Relaxed structures from a DFT study of these cases:
- an O vacancy near the interface of amorphous SiO2 on amorphous InGaZnO4 (model 2)
- an O vacancy with added 2 H near the interface of amorphous SiO2 on amorphous InGaZnO4 (model 2)

They can include metastable forms and reference structures, such as a clean host or a free molecule. Learned potentials proposed many of the starting structures, and made any amorphous part.

A periodic cell (Ga20H2In20O149Si35Zn20, charge +4), relaxed in r2SCAN:
246
Lattice="11 0 0 0 11 0 0 0 26.7144" pbc="T T T"
In 8.36 5.763 0.05
O 4.808 3.15 0.056
In 0.009 9.183 0.087
O 3.649 9.22 0.118
Zn 9.058 1.248 0.228
O 7.067 1.471 0.232
O 1.367 6.99 0.183
Zn 10.823 3.537 0.593
O 7.303 3.964 0.585
O 6.704 6.92 0.753
O 6.866 9.495 0.908
Zn 5.952 0.168 1.004
O 9.763 10.652 0.995
Ga 2.623 10.622 1.097
Zn 2.908 7.779 1.2
O 9.94 7.965 1.424
O 4.279 0.151 1.827
Zn 2.467 2.638 1.751
Zn 0.079 6.431 1.752
O 3.965 6.366 1.795
O 1.617 9.192 1.835
O 9.7 2.532 1.892
O 1.093 4.277 1.997
O 1.645 0.937 2.118
O 9.222 5.462 2.094
In 8.562 9.321 2.284
Zn 10.602 0.776 2.46
In 8 3.541 2.629
In 5.795 6.777 2.641
O 3.525 3.413 3.099
In 2.853 5.371 3.236
O 6.686 2.124 3.365
O 1.17 6.843 3.445
O 7.606 7.745 3.464
Ga 4.644 10.329 3.496
O 9.031 10.945 3.529
O 6.884 5.189 3.62
In 0.125 3.567 3.711
Ga 1.748 8.656 3.652
O 3.658 8.777 3.678
O 6.457 10.28 3.719
Ga 8.638 6.124 3.776
Zn 4.904 2.467 4.018
Zn 2.006 0.802 4.129
Ga 7.44 0.768 4.399
O 0.328 1.671 4.351
O 9.318 4.182 4.44
O 3.891 0.708 4.474
O 4.538 6.343 4.475
O 0.983 10.037 4.637
O 1.701 4.657 5.059
Zn 10.135 0.167 5.179
Zn 6.902 8.795 5.179
Ga 5.917 5.284 5.315
O 9.573 6.656 5.388
Ga 3.974 7.846 5.555
O 8.691 1.431 5.665
O 4.781 3.768 5.685
In 0.648 6.441 5.73
O 2.06 7.969 5.696
O 5.099 9.24 5.986
O 8.402 9.735 6.008
O 6.201 1.165 6.113
Ga 2.96 3.709 6.121
O 6.742 6.904 6.085
O 7.302 4.463 6.363
In 4.373 0.238 6.527
O 2.716 1.91 6.5
In 9.096 3.279 6.48
Ga 1.22 9.601 6.505
Ga 8.329 6.124 6.764
O 0.087 0.083 6.94
Zn 6.168 2.915 7.125
O 4.171 6.782 7.139
Zn 7.745 0.519 7.24
O 0.058 3.08 7.176
Ga 1.073 1.552 7.314
Ga 9.168 9 7.444
O 2.732 10.139 7.389
O 10.963 8.545 7.54
O 2.721 4.305 7.86
O 1.122 6.297 7.92
Zn 5.929 7.112 7.938
O 9.446 5.142 7.963
O 7.915 2.401 8.137
O 8.328 7.518 8.201
Ga 2.984 6.135 8.325
Zn 0.41 4.537 8.352
O 5.054 0.217 8.592
O 8.421 10.258 8.668
Zn 3.235 2.801 8.947
O 5.251 3.021 8.897
In 3.821 9.552 9.038
O 1.74 1.547 9.075
O 6.769 5.628 9.068
Ga 0.666 7.782 9.146
O 5.437 8.296 9.411
Ga 8.595 6.033 9.501
O 2.566 7.785 9.548
Ga 8.418 2.814 9.829
Ga 5.479 4.607 9.784
O 3.984 5.663 9.888
Zn 9.897 10.805 9.853
O 9.886 1.716 9.96
In 7.186 9.152 10.027
O 10.552 6.778 10.322
O 0.254 9.381 10.299
In 5.114 1.259 10.389
Ga 0.604 2.127 10.376
O 0.938 3.983 10.407
O 8.823 4.47 10.637
O 3.714 2.888 10.95
O 3.582 10.647 10.926
O 8.076 7.32 10.974
O 7.179 2.108 11.096
Ga 3.677 7.053 11.153
O 6.108 10.488 11.342
Zn 10.556 5.009 11.351
O 8.788 10.013 11.351
Ga 2.502 4.068 11.623
In 1.691 10.215 11.612
In 9.873 8.285 11.742
O 0.681 1.032 11.832
O 5.853 4.722 11.784
H 4.966 4.851 12.165
O 2.751 5.791 12.199
O 2.79 8.432 12.25
O 5.259 7.472 12.276
In 7.622 0.432 12.388
In 7.054 6.409 12.523
In 4.63 9.517 12.565
Zn 6.825 3.246 12.733
O 1.642 3.498 13.104
O 10.869 5.857 13.121
Zn 1.651 7.085 13.202
O 0.252 8.689 13.329
O 6.094 1.659 13.475
H 10.068 6.257 13.522
O 7.923 4.509 13.722
In 0.876 1.674 13.809
O 8.492 7.287 13.801
O 1.874 10.736 13.774
O 10.133 2.976 14.014
O 8.162 10.702 14.142
O 5.03 10.41 14.313
Si 0.798 9.748 14.467
Si 5.293 0.935 14.714
In 0.809 4.579 14.684
Si 8.929 3.728 14.769
O 3.872 1.725 14.934
O 10.67 10.829 14.957
O 1.744 6.422 15.178
Si 8.163 7.708 15.335
O 3.807 8.001 15.317
O 6.519 8.063 15.311
Si 9.107 10.499 15.381
O 1.529 2.814 15.576
O 8.017 2.808 15.706
O 1.381 8.95 15.735
O 9.854 4.763 15.795
Si 5.179 7.451 15.829
O 9.068 8.933 15.817
Si 3.082 2.597 16.034
Si 2.309 7.675 16.038
O 6.136 1.055 16.106
O 3.869 4.027 16.174
O 8.254 6.578 16.476
O 8.706 0.417 16.623
Si 7.566 1.56 16.661
O 5.205 6.178 16.709
Si 9.283 5.545 17.189
O 2.974 1.872 17.448
Si 4.678 4.742 17.376
O 2.686 7.561 17.576
O 6.004 4.016 17.835
O 8.536 4.491 18.102
O 10.414 6.276 18.064
O 7.541 2.038 18.194
O 0.65 0.813 18.37
O 3.712 4.976 18.609
Si 1.952 1.774 18.694
Si 7.329 3.564 18.655
O 1.408 3.218 19.178
Si 2.59 7.962 19.176
O 9.861 9.792 19.284
O 2.993 9.497 19.398
Si 10.83 0.081 19.584
O 1.105 7.553 19.602
Si 10.822 6.583 19.652
O 2.905 1.119 19.822
O 3.637 7.102 20.029
O 7.25 3.704 20.233
Si 3.821 5.509 20.154
O 9.916 1.165 20.384
O 0.126 5.165 20.377
O 9.705 7.448 20.441
Si 2.59 10.672 20.462
Si 1.26 4.01 20.594
Si 9.311 9.016 20.648
O 0.995 10.568 20.601
O 5.264 5.276 20.764
O 2.649 4.767 20.961
O 7.73 9.066 21.025
Si 6.451 4.429 21.443
Si 9.422 0.62 21.843
O 0.991 2.916 21.756
O 9.871 10.008 21.863
O 3.275 10.607 21.887
O 7.805 0.556 21.977
O 7.4 5.439 22.233
O 5.797 3.273 22.341
O 5.69 9.88 22.349
Si 7.279 10.026 22.288
O 10.091 1.558 22.972
Si 4.424 10.618 22.999
Si 0.51 2.32 23.18
O 9.684 5.031 23.425
O 8.826 7.409 23.372
O 4.908 1.072 23.5
Si 8.29 5.876 23.507
Si 5.316 2.61 23.703
O 7.885 9.732 23.778
O 1.432 1.27 24.043
O 0.546 3.538 24.238
O 3.964 3.34 24.274
O 3.821 9.82 24.259
Si 8.916 8.647 24.41
Si 10.822 4.934 24.537
O 0.985 6.062 24.454
O 6.483 2.819 24.825
O 7.55 5.607 24.891
O 10.364 9.139 24.861
O 3.237 7.327 25.048
O 5.648 8.379 25.437
Si 4.06 8.691 25.36
Si 2.099 6.315 25.593
Si 1.231 1.291 25.661
Si 3.514 3.485 25.803
O 8.232 8.122 25.836
O 2.799 4.903 26.06
O 10.245 4.939 26.089
O 10.817 1.88 26.201
O 2.421 2.331 26.329
O 1.528 10.821 26.285
Si 6.417 2.908 26.441
Si 6.788 8.27 26.552

A periodic cell (Ga20H2In20O149Si35Zn20, charge +4), relaxed in r2SCAN:
246
Lattice="11 0 0 0 11 0 0 0 26.7144" pbc="T T T"
O 4.768 3.17 0.025
In 10.985 8.984 0
O 7.005 1.429 0.119
In 8.415 5.791 0.11
O 3.5 9.066 0.16
O 7.311 3.909 0.599
Zn 10.77 3.551 0.714
O 6.709 6.901 0.731
O 9.636 10.519 0.825
Zn 5.843 0.152 0.889
O 6.738 9.468 0.91
Ga 2.53 10.503 1.116
Zn 2.69 7.558 1.261
O 9.756 7.817 1.292
Zn 2.429 2.54 1.745
O 3.975 6.232 1.727
O 4.197 0.105 1.8
O 1.433 9.198 1.869
O 1.126 4.076 2.102
O 9.143 5.352 2.111
Zn 10.527 0.624 2.182
O 1.525 0.88 2.233
O 9.833 2.49 2.153
In 8.472 9.231 2.212
Zn 10.774 6.575 2.327
In 8.021 3.481 2.641
In 5.765 6.648 2.58
O 1.53 6.837 2.985
O 3.551 3.275 3.071
In 2.855 5.216 3.202
O 6.708 2.06 3.395
O 7.51 7.675 3.43
Ga 4.635 10.308 3.457
O 9.084 10.843 3.454
O 6.866 5.11 3.665
Ga 1.677 8.58 3.666
O 3.592 8.809 3.748
O 6.449 10.248 3.737
In 0.141 3.384 3.811
Ga 8.59 6.056 3.837
Zn 4.918 2.407 4.038
Zn 1.995 0.722 4.152
Ga 7.503 0.7 4.368
O 4.531 6.28 4.428
O 3.905 0.641 4.524
O 9.319 4.141 4.471
O 10.116 6.859 4.471
O 0.951 10 4.688
O 0.579 1.732 5.008
Zn 10.176 0.017 5.124
Zn 6.966 8.719 5.07
O 1.664 4.63 5.161
Ga 5.85 5.207 5.317
Ga 3.836 7.748 5.444
O 8.779 1.36 5.604
O 4.736 3.684 5.649
O 1.904 7.774 5.575
O 5.15 9.049 6.003
O 8.477 9.575 5.979
In 0.338 6.291 6.073
O 6.78 6.828 6.14
O 6.277 0.977 6.242
Ga 2.961 3.692 6.172
In 9.149 3.315 6.419
O 7.152 4.282 6.394
In 4.398 0.109 6.541
Ga 1.236 9.421 6.496
O 2.812 1.877 6.683
Ga 0.993 1.556 7.05
O 4.149 6.692 7.03
O 0.093 10.919 7.082
Zn 7.958 0.451 7.224
Zn 6.204 2.731 7.169
O 9.646 5.408 7.201
Ga 7.85 5.844 7.257
O 2.822 9.854 7.301
Ga 9.201 8.842 7.441
O 10.956 3.014 7.472
Zn 5.681 7.817 7.516
O 10.996 8.318 7.503
O 2.86 4.176 7.987
O 8.128 2.334 8.083
O 1.246 6.185 8.167
Ga 3.145 6.051 8.373
Zn 0.858 4.299 8.5
O 8.382 7.513 8.454
O 8.67 10.233 8.641
O 4.577 0.51 8.701
Zn 3.367 2.27 8.759
O 5.44 2.982 8.948
O 1.527 1.335 8.992
O 7.274 5.306 8.996
Zn 10.597 10.77 9.071
Ga 0.823 7.775 9.246
O 5.575 8.586 9.237
In 3.691 9.655 9.197
O 2.773 7.697 9.616
Ga 8.652 2.792 9.737
Ga 5.735 4.605 9.662
Ga 8.907 6.094 9.697
O 4.316 5.744 9.841
In 7.468 8.955 10.012
O 0.812 9.533 10.003
O 9.872 1.411 10.237
O 9.427 4.378 10.309
Ga 0.656 1.966 10.433
O 10.632 6.849 10.391
O 1.158 3.814 10.524
In 5.375 1.279 10.558
O 3.682 2.502 10.812
O 7.423 2.179 11.057
O 8.105 7.015 11.133
Ga 3.843 7.068 11.152
O 3.741 10.503 11.163
O 9.093 9.51 11.323
O 6.521 10.553 11.258
Zn 10.908 5.016 11.418
O 5.986 4.601 11.642
In 8.492 0.419 11.72
Ga 2.701 3.693 11.658
In 1.773 10.121 11.809
H 5.051 4.722 11.926
O 0.889 1.05 11.988
O 3.48 5.384 12.207
O 5.386 7.561 12.217
In 9.8 7.823 12.248
O 2.81 8.201 12.312
In 5.039 9.622 12.549
In 6.971 6.242 12.626
Zn 6.923 3.077 12.751
O 0.073 6.069 13.023
O 5.563 1.889 13.189
O 1.856 3.607 13.241
H 3.348 5.408 13.165
Zn 1.561 7.283 13.339
O 0.279 8.914 13.398
O 7.929 4.535 13.587
O 8.445 0.578 13.747
In 1.054 1.772 13.935
O 8.293 7.315 13.861
O 10.235 3.245 14.023
O 1.976 10.759 13.965
O 5.047 10.555 14.318
Si 5.099 1.146 14.553
Si 0.787 9.901 14.617
Si 8.957 3.933 14.724
In 0.734 4.753 14.658
O 10.708 0.082 14.996
O 3.617 1.782 14.955
Si 9.055 10.926 15.062
O 1.802 6.54 15.236
Si 8.065 7.963 15.319
O 8.868 9.331 15.295
O 6.415 8.238 15.422
O 3.718 8.26 15.523
O 1.426 3.022 15.693
O 8.014 3.063 15.658
O 9.748 5.043 15.759
O 6.007 1.461 15.887
O 1.196 9.018 15.905
Si 5.083 7.648 15.975
Si 2.982 2.729 16.1
O 3.838 4.121 16.185
Si 2.222 7.806 16.175
O 8.493 0.598 16.395
Si 7.446 1.813 16.522
O 8.385 7.039 16.589
O 5.106 6.31 16.755
Si 9.247 5.791 17.19
Si 4.578 4.862 17.415
O 2.911 1.983 17.504
O 2.562 7.625 17.712
O 5.899 4.16 17.902
O 8.384 4.763 18.037
O 7.49 2.229 18.075
O 10.447 6.332 18.112
O 0.601 0.841 18.393
Si 7.278 3.731 18.627
O 3.58 5.064 18.628
Si 1.883 1.822 18.74
O 1.308 3.25 19.228
Si 2.515 8.004 19.32
O 9.812 9.813 19.277
O 2.939 9.534 19.539
Si 10.762 0.113 19.599
Si 10.765 6.615 19.725
O 1.04 7.597 19.78
O 2.841 1.162 19.86
O 3.579 7.126 20.132
O 7.258 3.791 20.217
Si 3.739 5.526 20.199
O 9.816 1.189 20.374
O 0.044 5.191 20.448
O 9.588 7.468 20.436
Si 1.175 4.028 20.65
Si 9.209 9.041 20.625
Si 2.51 10.742 20.553
O 5.198 5.251 20.749
O 0.911 10.641 20.653
O 2.575 4.772 21.006
O 7.619 9.109 20.973
Si 6.397 4.429 21.444
Si 9.315 0.635 21.829
O 0.911 2.908 21.788
O 9.763 10.024 21.845
O 7.697 0.584 21.946
O 3.159 10.72 21.998
Si 7.161 10.054 22.248
O 5.737 3.236 22.296
O 7.286 5.428 22.31
O 5.57 9.91 22.333
O 9.992 1.541 22.978
Si 4.348 10.656 23.07
Si 0.422 2.284 23.199
O 8.738 7.409 23.355
O 9.595 5.003 23.457
O 4.897 1.086 23.578
Si 8.219 5.876 23.554
Si 5.271 2.641 23.701
O 7.787 9.751 23.724
O 1.33 1.23 24.071
O 3.909 3.364 24.263
O 0.45 3.479 24.271
O 0.918 6.004 24.343
Si 8.825 8.673 24.365
O 3.775 9.874 24.352
Si 10.755 4.893 24.549
O 6.455 2.906 24.794
O 10.278 9.174 24.794
O 3.203 7.314 24.863
O 7.537 5.65 24.973
O 5.552 8.349 25.446
Si 3.963 8.653 25.376
Si 2.038 6.355 25.452
Si 1.162 1.292 25.693
Si 3.451 3.526 25.795
O 8.146 8.211 25.799
O 2.722 4.948 26.013
O 10.236 4.888 26.113
O 10.73 1.851 26.27
O 2.354 2.357 26.332
O 1.47 10.835 26.33
Si 6.385 2.93 26.414
Si 6.712 8.246 26.531
Zn 8.954 1.035 26.617
O 1.292 7.15 26.657

A periodic cell (Ga20H2In20O149Si35Zn20, charge +4), relaxed in r2SCAN:
246
Lattice="11 0 0 0 11 0 0 0 26.7144" pbc="T T T"
In 8.39 5.76 0.037
O 4.838 3.122 0.064
In 0.026 9.175 0.056
O 3.664 9.204 0.09
Zn 9.09 1.243 0.222
O 1.401 6.954 0.18
O 7.105 1.466 0.26
Zn 10.851 3.529 0.592
O 7.326 3.964 0.595
O 6.71 6.901 0.74
Zn 5.966 0.142 0.947
O 6.885 9.476 0.889
O 9.79 10.643 0.983
Ga 2.64 10.602 1.075
Zn 2.939 7.763 1.184
O 9.948 7.952 1.379
Zn 0.098 6.438 1.738
O 4.304 0.136 1.789
Zn 2.489 2.622 1.755
O 3.988 6.343 1.787
O 1.636 9.173 1.812
O 9.729 2.527 1.9
O 1.124 4.244 1.999
O 1.675 0.917 2.108
O 9.252 5.455 2.083
In 8.587 9.314 2.257
Zn 10.637 0.763 2.445
In 8.02 3.536 2.625
In 5.811 6.762 2.64
O 3.519 3.388 3.143
In 2.85 5.36 3.212
O 6.715 2.125 3.389
O 1.189 6.834 3.42
O 7.634 7.739 3.433
Ga 4.677 10.303 3.445
O 9.055 10.94 3.511
O 6.901 5.182 3.622
Ga 1.792 8.636 3.628
O 3.701 8.75 3.632
In 0.122 3.551 3.707
O 6.487 10.28 3.72
Ga 8.661 6.118 3.76
Zn 4.935 2.46 4.023
Zn 2.038 0.791 4.12
O 0.355 1.654 4.346
O 3.935 0.682 4.441
Ga 7.478 0.76 4.391
O 9.316 4.18 4.433
O 4.538 6.302 4.484
O 1.026 10.019 4.614
O 1.694 4.662 5.042
Zn 10.152 0.144 5.157
Zn 6.963 8.788 5.152
Ga 5.931 5.264 5.324
O 9.607 6.66 5.361
Ga 3.996 7.788 5.579
O 8.719 1.442 5.656
O 4.811 3.725 5.7
O 2.099 7.942 5.666
In 0.669 6.443 5.751
O 5.141 9.18 5.944
Ga 2.964 3.695 6.042
O 6.766 6.912 6.036
O 8.465 9.733 5.989
O 6.229 1.144 6.201
O 2.692 1.886 6.436
O 7.288 4.479 6.409
In 4.427 0.147 6.451
In 9.072 3.307 6.48
Ga 1.257 9.591 6.474
Ga 8.348 6.162 6.737
O 0.1 0.06 6.914
O 0.052 3.117 7.126
Zn 7.834 0.543 7.238
Zn 6.16 2.939 7.246
O 4.206 6.72 7.179
Ga 1.025 1.573 7.265
O 2.787 10.092 7.324
Ga 9.241 9.031 7.445
O 0.032 8.514 7.518
O 2.806 4.168 7.825
O 9.452 5.17 7.93
Zn 5.957 7.269 7.879
O 1.23 6.28 7.969
O 8.373 7.546 8.144
O 7.906 2.423 8.168
Zn 0.387 4.555 8.343
Ga 3.055 5.952 8.327
Zn 3.449 2.39 8.491
O 4.624 0.664 8.593
O 8.515 10.302 8.66
O 1.749 1.546 9.009
O 5.264 3.151 9.117
O 6.692 5.817 9.104
O 5.558 8.729 9.066
In 3.759 9.751 9.112
Ga 0.749 7.817 9.154
Ga 8.572 6.103 9.472
O 2.635 7.928 9.609
O 9.966 1.811 9.886
Ga 8.463 2.869 9.851
Zn 9.956 10.898 9.874
Ga 5.512 4.761 9.983
O 3.782 5.541 10.062
In 7.24 9.258 10.054
Ga 0.688 2.225 10.31
O 0.992 4.077 10.323
O 10.567 6.855 10.276
O 0.295 9.449 10.301
In 5.243 1.392 10.475
O 8.877 4.551 10.568
O 8.082 7.443 10.94
O 3.584 10.791 11.005
O 7.278 2.149 11.141
Ga 3.493 7.21 11.196
Zn 10.599 5.098 11.31
O 6.143 10.594 11.339
O 3.777 2.854 11.417
O 8.84 10.126 11.377
Ga 2.553 4.365 11.475
In 9.889 8.342 11.704
In 1.665 10.318 11.685
O 0.757 1.171 11.783
O 5.927 4.816 11.798
O 5.171 7.698 11.975
O 2.396 6.068 12.134
H 3.67 2.547 12.332
In 6.872 6.516 12.375
O 2.727 8.627 12.395
In 7.664 0.508 12.463
In 4.619 9.659 12.581
Zn 6.744 3.383 12.769
O 1.712 3.679 12.986
O 10.682 5.977 13.079
Zn 1.49 7.319 13.28
O 6.031 1.706 13.415
O 0.128 8.834 13.371
H 9.803 6.204 13.457
In 0.936 1.865 13.742
O 8.256 7.175 13.783
O 10.198 3.043 13.932
O 7.893 4.368 13.935
O 1.676 10.904 13.874
O 7.961 10.597 14.2
O 4.883 10.534 14.362
In 0.754 4.718 14.552
Si 0.623 9.882 14.557
Si 5.222 1.063 14.694
O 3.83 1.941 14.838
Si 8.982 3.614 14.837
O 10.432 10.825 15.108
O 1.616 6.545 15.159
Si 8.027 7.552 15.339
O 3.725 8.04 15.42
O 6.404 7.989 15.395
O 1.513 3.01 15.509
Si 8.899 10.353 15.454
O 8.327 2.507 15.786
O 9.892 4.696 15.836
O 8.977 8.761 15.77
O 1.307 9.059 15.761
Si 3.036 2.743 16.003
Si 5.063 7.482 16.004
O 6.033 1.246 16.089
Si 2.187 7.756 16.065
O 3.812 4.157 16.271
O 8.178 6.431 16.484
Si 7.505 1.464 16.726
O 8.35 0.09 16.767
O 5.037 6.325 17.029
Si 9.293 5.481 17.2
O 2.885 1.884 17.337
O 6.164 4.085 17.537
Si 4.726 4.749 17.461
O 2.477 7.552 17.608
O 10.383 6.294 18.066
O 7.462 2.015 18.238
O 8.637 4.398 18.163
O 0.613 0.807 18.359
Si 1.933 1.759 18.637
Si 7.308 3.58 18.585
O 3.98 4.677 18.855
O 1.41 3.198 19.165
Si 2.518 7.9 19.215
O 9.89 9.761 19.294
O 2.943 9.425 19.469
Si 10.816 0.081 19.59
O 2.931 1.068 19.701
Si 10.761 6.533 19.672
O 1.077 7.46 19.746
O 3.646 7.008 19.911
O 6.975 3.848 20.108
Si 3.806 5.452 20.281
O 9.871 1.144 20.384
O 0.006 5.08 20.353
O 9.646 7.416 20.444
Si 2.585 10.68 20.451
Si 1.188 3.977 20.578
Si 9.298 8.993 20.642
O 0.991 10.634 20.628
O 2.518 4.807 20.983
O 7.714 9.063 21.003
O 5.104 5.343 21.186
Si 6.392 4.432 21.497
O 0.959 2.86 21.73
Si 9.406 0.592 21.851
O 9.858 9.98 21.865
O 3.29 10.705 21.872
O 7.79 0.535 21.996
O 7.469 5.361 22.215
O 5.899 3.159 22.348
O 5.671 9.856 22.325
Si 7.261 10.002 22.277
O 10.081 1.521 22.984
Si 4.422 10.605 22.995
Si 0.506 2.281 23.169
O 9.732 5.014 23.414
O 8.839 7.379 23.353
Si 8.328 5.838 23.493
O 4.948 1.015 23.582
Si 5.375 2.557 23.723
O 7.864 9.689 23.766
O 1.437 1.235 24.028
O 0.571 3.502 24.225
O 3.792 9.756 24.209
O 4.025 3.316 24.27
Si 8.916 8.62 24.387
Si 10.859 4.904 24.531
O 1.026 6.026 24.451
O 6.533 2.792 24.846
O 10.359 9.129 24.838
O 7.588 5.568 24.878
O 3.278 7.277 25.052
Si 4.073 8.662 25.335
O 5.666 8.378 25.416
Si 1.253 1.273 25.647
Si 2.134 6.274 25.595
Si 3.552 3.449 25.794
O 8.242 8.088 25.818
O 2.827 4.859 26.061
O 10.274 4.917 26.08
O 10.847 1.87 26.204
O 2.459 2.292 26.311
O 1.539 10.799 26.269
Si 6.45 2.896 26.457
Si 6.799 8.247 26.535

A periodic cell (Ga20H2In20O149Si35Zn20, charge +3, net moment 1 μB), relaxed in r2SCAN:
246
Lattice="11 0 0 0 11 0 0 0 26.7144" pbc="T T T"
In 8.362 5.755 0.016
O 4.831 3.106 0.094
In 0.052 9.174 0.073
O 3.662 9.188 0.105
Zn 9.079 1.236 0.244
O 1.421 6.948 0.194
O 7.099 1.449 0.373
Zn 10.843 3.521 0.586
O 7.311 3.963 0.595
O 6.696 6.912 0.72
O 6.936 9.498 0.863
O 9.803 10.64 0.982
Ga 2.665 10.595 1.097
Zn 2.959 7.774 1.236
Zn 6.064 0.156 1.326
O 9.938 7.941 1.367
Zn 0.084 6.421 1.712
Zn 2.486 2.617 1.752
O 3.983 6.285 1.751
O 1.582 9.184 1.781
O 4.277 0.084 1.894
O 9.729 2.524 1.898
O 1.116 4.237 1.984
O 1.658 0.921 2.096
O 9.229 5.454 2.061
In 8.6 9.314 2.25
Zn 10.644 0.762 2.44
In 8.025 3.542 2.62
In 5.789 6.745 2.611
O 3.509 3.377 3.143
In 2.833 5.351 3.196
O 6.717 2.14 3.389
O 1.147 6.815 3.398
O 7.61 7.746 3.415
O 3.627 8.655 3.477
O 6.498 10.36 3.533
O 9.073 10.941 3.517
O 6.894 5.19 3.61
Ga 1.727 8.62 3.595
Ga 4.646 10.198 3.589
In 0.127 3.562 3.711
Ga 8.652 6.126 3.74
Zn 4.922 2.432 4.009
Zn 2.041 0.791 4.089
Ga 7.482 0.764 4.391
O 0.373 1.671 4.354
O 9.314 4.192 4.421
O 3.916 0.678 4.464
O 4.518 6.283 4.473
O 1.018 10.025 4.591
O 1.695 4.667 5.029
Zn 10.172 0.184 5.15
Zn 6.973 8.767 5.104
Ga 5.928 5.265 5.304
O 9.575 6.685 5.338
Ga 3.964 7.771 5.539
O 2.076 7.941 5.625
O 5.061 9.272 5.587
O 8.726 1.459 5.653
O 4.822 3.72 5.694
In 0.642 6.439 5.748
Ga 2.972 3.715 6.037
O 6.727 6.934 6.03
O 8.406 9.746 5.976
O 6.236 1.128 6.171
O 7.287 4.503 6.395
In 4.401 0.202 6.473
O 2.707 1.912 6.463
In 9.074 3.327 6.482
Ga 1.261 9.594 6.452
Ga 8.332 6.179 6.72
O 0.123 0.074 6.899
O 0.06 3.141 7.116
Zn 7.829 0.559 7.235
Zn 6.154 2.956 7.236
O 4.189 6.822 7.183
Ga 1.028 1.597 7.265
O 2.819 10.046 7.293
Ga 9.221 9.045 7.419
O 0.015 8.526 7.482
O 2.829 4.223 7.81
O 9.445 5.182 7.911
Zn 5.965 7.256 7.902
O 1.216 6.302 7.956
O 8.364 7.553 8.119
O 7.893 2.44 8.158
Zn 0.378 4.577 8.346
Ga 3.047 6.009 8.327
Zn 3.44 2.443 8.51
O 4.6 0.69 8.59
O 8.528 10.32 8.64
O 5.596 8.838 8.928
O 1.749 1.569 9.009
O 5.264 3.173 9.106
O 6.688 5.833 9.111
Ga 0.726 7.836 9.135
In 3.75 9.762 9.12
Ga 8.579 6.127 9.465
O 2.625 7.927 9.595
Ga 8.454 2.883 9.847
O 9.966 1.834 9.852
Zn 9.957 10.918 9.859
Ga 5.506 4.773 9.993
In 7.232 9.293 10.041
O 3.779 5.563 10.057
Ga 0.681 2.24 10.31
O 0.987 4.093 10.323
O 10.542 6.864 10.252
O 0.292 9.458 10.279
In 5.25 1.408 10.468
O 8.869 4.568 10.558
O 8.067 7.477 10.922
O 3.575 10.805 11.006
O 7.28 2.168 11.146
Ga 3.468 7.225 11.197
Zn 10.587 5.116 11.302
O 6.142 10.61 11.345
O 3.77 2.866 11.404
O 8.848 10.163 11.368
Ga 2.549 4.376 11.473
In 9.88 8.368 11.693
In 1.652 10.325 11.677
O 0.74 1.178 11.78
O 5.924 4.829 11.807
O 5.158 7.737 11.917
O 2.388 6.074 12.142
H 3.656 2.549 12.315
In 6.848 6.559 12.356
O 2.707 8.636 12.404
In 7.673 0.52 12.475
In 4.608 9.68 12.581
Zn 6.755 3.399 12.768
O 1.723 3.677 12.992
O 10.679 5.965 13.085
Zn 1.461 7.322 13.276
O 6.051 1.712 13.44
O 0.11 8.831 13.398
H 9.797 6.209 13.452
In 0.941 1.867 13.737
O 8.261 7.138 13.791
O 10.205 3.033 13.95
O 1.662 10.908 13.882
O 7.883 4.328 13.995
O 7.966 10.576 14.21
O 4.883 10.537 14.376
In 0.749 4.714 14.548
Si 0.62 9.88 14.572
Si 5.233 1.064 14.705
O 3.841 1.942 14.852
Si 8.99 3.581 14.868
O 1.605 6.541 15.167
O 10.43 10.807 15.152
Si 8.035 7.521 15.342
O 3.735 8.014 15.422
O 6.414 7.968 15.402
O 1.518 3.011 15.518
Si 8.895 10.325 15.468
O 8.373 2.459 15.829
O 8.98 8.732 15.782
O 1.33 9.063 15.772
O 9.899 4.668 15.868
Si 3.038 2.741 16.009
Si 5.073 7.456 16.003
O 6.038 1.243 16.108
Si 2.193 7.747 16.064
O 3.813 4.154 16.288
O 8.18 6.409 16.501
Si 7.513 1.433 16.747
O 8.328 0.042 16.79
O 5.051 6.313 17.047
Si 9.293 5.46 17.216
O 2.889 1.881 17.346
O 6.172 4.062 17.544
Si 4.738 4.737 17.472
O 2.484 7.533 17.609
O 10.382 6.278 18.082
O 8.637 4.384 18.192
O 7.467 1.99 18.259
O 0.618 0.799 18.367
Si 1.939 1.75 18.642
Si 7.309 3.557 18.598
O 4.002 4.661 18.873
O 1.418 3.187 19.177
Si 2.528 7.882 19.212
O 9.894 9.752 19.303
O 2.949 9.409 19.462
Si 10.823 0.07 19.596
O 2.935 1.052 19.706
Si 10.768 6.522 19.681
O 1.089 7.444 19.75
O 3.656 6.994 19.918
O 6.958 3.821 20.118
Si 3.817 5.438 20.295
O 9.88 1.135 20.392
O 0.014 5.07 20.366
Si 2.593 10.66 20.45
O 9.66 7.409 20.458
Si 1.195 3.966 20.59
O 0.999 10.615 20.628
Si 9.307 8.985 20.655
O 2.526 4.797 20.992
O 7.723 9.053 21.016
O 5.108 5.325 21.212
Si 6.411 4.43 21.512
O 0.964 2.849 21.738
Si 9.411 0.585 21.859
O 9.868 9.976 21.872
O 3.303 10.67 21.866
O 7.794 0.524 21.998
O 7.505 5.381 22.175
O 5.682 9.833 22.345
Si 7.27 9.991 22.292
O 5.959 3.175 22.405
O 10.081 1.521 22.989
Si 4.427 10.589 23
Si 0.508 2.278 23.181
O 8.859 7.383 23.345
O 9.758 5.023 23.401
O 4.95 1.013 23.545
Si 8.349 5.841 23.472
Si 5.402 2.538 23.752
O 7.886 9.688 23.774
O 1.439 1.232 24.034
O 0.576 3.504 24.229
O 3.788 9.761 24.221
O 4.057 3.306 24.29
Si 8.933 8.612 24.396
Si 10.869 4.909 24.535
O 1.039 6.026 24.465
O 7.591 5.545 24.841
O 6.544 2.707 24.901
O 10.374 9.118 24.853
O 3.291 7.279 25.05
Si 4.079 8.666 25.35
O 5.674 8.396 25.408
Si 2.152 6.277 25.608
Si 1.258 1.267 25.657
Si 3.563 3.444 25.809
O 8.243 8.058 25.804
O 2.845 4.859 26.056
O 10.264 4.917 26.075
O 10.844 1.86 26.199
O 2.454 2.3 26.311
O 1.566 10.802 26.273
Si 6.441 2.847 26.511
Si 6.806 8.271 26.531
